Relaxed structures: Fm-3m CaF2(111) on F-43m GaAs(111)B

4 cells of CaF2(111) on 4 of GaAs(111)B, with [1-10] along [10-1]; the film is strained by +4.1% and +4.1% in the plane and −3.8% along its normal. The learned potential PET-MAD placed the film on the substrate, for up to three pairs of terminations. DFT then relaxed up to 6 Å on each side of the interface, with the rest of the substrate held and the rest of the film rigid, and the same atoms of each slab alone.

The interface (28 As, 24 Ca, 48 F and 28 Ga atoms), relaxed in r2SCAN+rVV10:
128
Lattice="7.9899 0 0 -3.9949 6.9194 0 0 0 53.76" pbc="T T F"
Ga 3.992 2.481 7.186
Ga -2.154 5.673 7.187
Ga 2.153 5.671 7.182
As -0.003 0.291 7.27
As -1.746 3.308 7.269
As 1.741 3.31 7.267
As 0 6.915 7.33
Ga 1.993 3.455 9.749
Ga 0.002 0.004 9.752
Ga -1.991 3.454 9.751
Ga 0.003 6.918 9.826
As 1.993 1.155 10.616
As 6.001 1.155 10.617
As 0.002 4.604 10.616
As 3.996 4.611 10.606
Ga 1.998 1.153 13.053
Ga 5.992 1.153 13.053
Ga 0 4.613 13.053
Ga 3.995 4.613 13.053
As 0 2.307 13.868
As 3.995 2.307 13.868
As -1.998 5.766 13.868
As 1.998 5.766 13.868
Ga 0 2.307 16.315
Ga 3.995 2.307 16.315
Ga -1.998 5.766 16.315
Ga 1.998 5.766 16.315
As 0 0 17.13
As 3.995 0 17.13
As -1.997 3.46 17.13
As 1.997 3.46 17.13
Ga 0 0 19.576
Ga 3.995 0 19.576
Ga -1.997 3.46 19.576
Ga 1.997 3.46 19.576
As 1.998 1.153 20.392
As 5.992 1.153 20.392
As 0 4.613 20.392
As 3.995 4.613 20.392
Ga 1.998 1.153 22.838
Ga 5.992 1.153 22.838
Ga 0 4.613 22.838
Ga 3.995 4.613 22.838
As -0.01 2.312 23.6
As 4.003 2.312 23.606
As -1.998 5.757 23.607
As 1.995 5.768 23.818
Ga -0.127 2.381 26.015
Ga 4.124 2.387 26.022
Ga -2.002 5.617 26.022
Ga 1.978 5.78 26.404
As 0.1 0.059 26.933
As 3.866 0.076 26.948
As 1.998 3.347 26.931
As -1.993 3.459 27.161
Ga 1.969 1.173 28.07
F 6.006 1.119 30.048
F 2.003 1.158 29.953
F 0.043 4.63 30.047
F 3.981 4.629 30.055
Ca -1.983 3.459 30.527
Ca 2.012 3.565 30.687
Ca 0.102 6.869 30.683
Ca 3.917 6.866 30.688
F 0.085 2.266 31.35
F 3.935 2.262 31.348
F -1.982 5.853 31.348
F 2.01 5.767 31.433
F -1.983 3.46 32.843
F 2.013 3.485 32.959
F 0.038 6.906 32.958
F 3.988 6.905 32.959
Ca 0.011 2.309 33.634
Ca 4.016 2.308 33.633
Ca -1.981 5.76 33.633
Ca 2.013 5.766 33.698
F 2.014 1.152 34.356
F 6.009 1.174 34.371
F -0.003 4.601 34.371
F 4.029 4.601 34.371
F 0.016 2.306 35.951
F 4.011 2.306 35.951
F -1.981 5.765 35.951
F 2.014 5.765 35.951
Ca 2.013 1.152 36.665
Ca 6.008 1.152 36.665
Ca 0.016 4.612 36.665
Ca 4.011 4.612 36.665
F -1.981 3.459 37.379
F 2.014 3.459 37.379
F -3.979 6.919 37.379
F 0.016 6.919 37.379
F 2.014 1.152 38.966
F 6.009 1.152 38.966
F 0.016 4.612 38.966
F 4.011 4.612 38.966
Ca -1.982 3.459 39.68
Ca 2.013 3.459 39.68
Ca -3.979 6.918 39.68
Ca 0.016 6.918 39.68
F 0.017 2.306 40.395
F 4.011 2.306 40.395
F -1.981 5.765 40.395
F 2.014 5.765 40.395
F -1.98 3.457 41.983
F 2.015 3.457 41.983
F -3.977 6.917 41.983
F 0.018 6.917 41.983
Ca 0.012 2.305 42.7
Ca 4.007 2.305 42.7
Ca -1.985 5.764 42.7
Ca 2.01 5.764 42.7
F 2.017 1.152 43.423
F 6.012 1.152 43.423
F 0.019 4.612 43.423
F 4.014 4.612 43.423
F 0.022 2.305 44.979
F 4.017 2.305 44.979
F -1.975 5.764 44.979
F 2.02 5.764 44.979
Ca 2.016 1.149 45.709
Ca 6.011 1.149 45.709
Ca 0.019 4.609 45.709
Ca 4.014 4.609 45.709
F 0.024 0.001 46.443
F 4.018 0.001 46.443
F -1.974 3.461 46.443
F 2.021 3.461 46.443

The strained slab of Fm-3m CaF2(111) alone (24 Ca and 48 F atoms), relaxed in r2SCAN+rVV10:
72
Lattice="7.9899 0 0 -3.9949 6.9194 0 0 0 30.24" pbc="T T F"
F 2.044 1.143 6.85
F 6.041 1.143 6.85
F 0.045 4.601 6.85
F 4.04 4.601 6.852
Ca -1.955 3.448 7.584
Ca 2.039 3.449 7.584
Ca -3.951 6.909 7.584
Ca 0.044 6.909 7.585
F 0.044 2.297 8.315
F 4.04 2.292 8.315
F -1.952 5.757 8.314
F 2.041 5.757 8.314
F -1.956 3.447 9.868
F 2.041 3.449 9.871
F -3.953 6.908 9.871
F 0.043 6.907 9.873
Ca 0.039 2.294 10.592
Ca 4.035 2.293 10.592
Ca -1.957 5.753 10.592
Ca 2.037 5.753 10.591
F 2.039 1.142 11.308
F 6.034 1.143 11.309
F 0.043 4.601 11.31
F 4.036 4.603 11.31
F 0.04 2.296 12.898
F 4.035 2.296 12.898
F -1.957 5.755 12.898
F 2.038 5.755 12.898
Ca 2.037 1.142 13.612
Ca 6.032 1.142 13.612
Ca 0.04 4.602 13.612
Ca 4.035 4.602 13.612
F -1.957 3.449 14.327
F 2.038 3.449 14.327
F -3.955 6.909 14.327
F 0.04 6.909 14.327
F 2.038 1.142 15.914
F 6.032 1.142 15.914
F 0.04 4.602 15.914
F 4.035 4.602 15.914
Ca -1.958 3.449 16.628
Ca 2.037 3.449 16.628
Ca -3.955 6.908 16.628
Ca 0.04 6.908 16.628
F 0.04 2.296 17.342
F 4.035 2.296 17.342
F -1.957 5.755 17.342
F 2.038 5.755 17.342
F -1.956 3.447 18.931
F 2.039 3.447 18.931
F -3.954 6.907 18.931
F 0.041 6.907 18.931
Ca 0.036 2.295 19.648
Ca 4.031 2.295 19.648
Ca -1.961 5.755 19.648
Ca 2.034 5.755 19.648
F 2.04 1.142 20.37
F 6.035 1.142 20.37
F 0.043 4.602 20.37
F 4.038 4.602 20.37
F 0.046 2.295 21.926
F 4.041 2.295 21.926
F -1.951 5.755 21.926
F 2.044 5.755 21.926
Ca 2.04 1.139 22.656
Ca 6.035 1.139 22.656
Ca 0.043 4.599 22.656
Ca 4.038 4.599 22.656
F -1.95 3.451 23.39
F 2.045 3.451 23.39
F -3.948 6.911 23.39
F 0.047 6.911 23.39

The interface (28 As, 24 Ca, 48 F and 28 Ga atoms), relaxed in r2SCAN+rVV10:
128
Lattice="7.9899 0 0 -3.9949 6.9194 0 0 0 56" pbc="T T F"
As -2.003 5.761 7.311
Ga -2.003 3.704 8.869
Ga -3.782 6.794 8.877
Ga -0.223 6.79 8.879
As 5.984 1.148 9.398
Ga 1.994 3.463 9.752
As 1.994 1.129 10.017
As -0.03 4.619 10.018
As 4.017 4.624 10.021
Ga 5.992 1.155 12.115
Ga 1.997 1.166 12.439
Ga 0.011 4.606 12.439
Ga 3.985 4.607 12.442
As 0 2.307 13.173
As 3.995 2.307 13.173
As -1.998 5.766 13.173
As 1.998 5.766 13.173
Ga 0 2.307 15.619
Ga 3.995 2.307 15.619
Ga -1.998 5.766 15.619
Ga 1.998 5.766 15.619
As 0 0 16.435
As 3.995 0 16.435
As -1.997 3.46 16.435
As 1.997 3.46 16.435
Ga 0 0 18.881
Ga 3.995 0 18.881
Ga -1.997 3.46 18.881
Ga 1.997 3.46 18.881
As 1.998 1.153 19.697
As 5.992 1.153 19.697
As 0 4.613 19.697
As 3.995 4.613 19.697
Ga 1.998 1.153 22.143
Ga 5.992 1.153 22.143
Ga 0 4.613 22.143
Ga 3.995 4.613 22.143
As 0 2.307 22.959
As 3.995 2.307 22.959
As -1.998 5.766 22.959
As 1.998 5.766 22.959
Ga -0.004 2.29 25.399
Ga 3.99 2.311 25.431
Ga -2.013 5.777 25.401
Ga 2.011 5.781 25.399
As 0 0.002 26.176
As -1.966 3.481 26.233
As 1.956 3.485 26.228
As -0.001 6.885 26.233
Ga 0.002 0.002 28.594
Ga 3.992 0.505 28.625
Ga 2.426 3.215 28.617
Ga 5.555 3.214 28.625
As 1.918 1.123 29.66
As 6.071 1.111 29.66
As 3.983 4.702 29.659
F 4.007 2.321 32.204
F 0.011 2.366 32.163
F -1.948 5.757 32.15
F 1.974 5.76 32.167
Ca 2.021 1.175 32.895
Ca 5.995 1.175 32.896
Ca 0.013 4.627 32.924
Ca 4.008 4.615 32.894
F 0.016 0.015 33.589
F 4.005 0.015 33.628
F -1.986 3.475 33.629
F 2.012 3.472 33.629
F 2.007 1.165 35.178
F 6.011 1.165 35.177
F 0.014 4.628 35.19
F 4.009 4.633 35.178
Ca 0.015 0.014 35.892
Ca 4.009 0.016 35.904
Ca -1.984 3.474 35.904
Ca 2.013 3.474 35.904
F 0.014 2.321 36.614
F 4.01 2.321 36.613
F -1.983 5.781 36.615
F 2.013 5.781 36.615
F 0.015 0.015 38.199
F 4.01 0.015 38.199
F -1.982 3.474 38.199
F 2.013 3.474 38.199
Ca 0.015 2.321 38.913
Ca 4.01 2.321 38.913
Ca -1.983 5.781 38.913
Ca 2.012 5.781 38.913
F 2.013 1.168 39.627
F 6.008 1.168 39.627
F 0.015 4.628 39.627
F 4.01 4.628 39.627
F 0.015 2.321 41.214
F 4.01 2.321 41.214
F -1.982 5.781 41.214
F 2.013 5.781 41.214
Ca 2.012 1.168 41.928
Ca 6.007 1.168 41.928
Ca 0.015 4.628 41.928
Ca 4.01 4.628 41.928
F 0.015 0.015 42.642
F 4.01 0.015 42.642
F -1.982 3.474 42.642
F 2.013 3.474 42.642
F 2.014 1.166 44.231
F 6.009 1.166 44.231
F 0.016 4.626 44.231
F 4.011 4.626 44.231
Ca 0.011 0.014 44.948
Ca 4.006 0.014 44.948
Ca -1.986 3.474 44.948
Ca 2.009 3.474 44.948
F 0.018 2.321 45.671
F 4.013 2.321 45.671
F -1.98 5.781 45.671
F 2.015 5.781 45.671
F 0.021 0.014 47.226
F 4.016 0.014 47.226
F -1.976 3.474 47.226
F 2.018 3.474 47.226
Ca 0.017 2.318 47.956
Ca 4.012 2.318 47.956
Ca -1.98 5.777 47.956
Ca 2.015 5.777 47.956
F 2.02 1.17 48.69
F 6.015 1.17 48.69
F 0.022 4.63 48.69
F 4.017 4.63 48.69
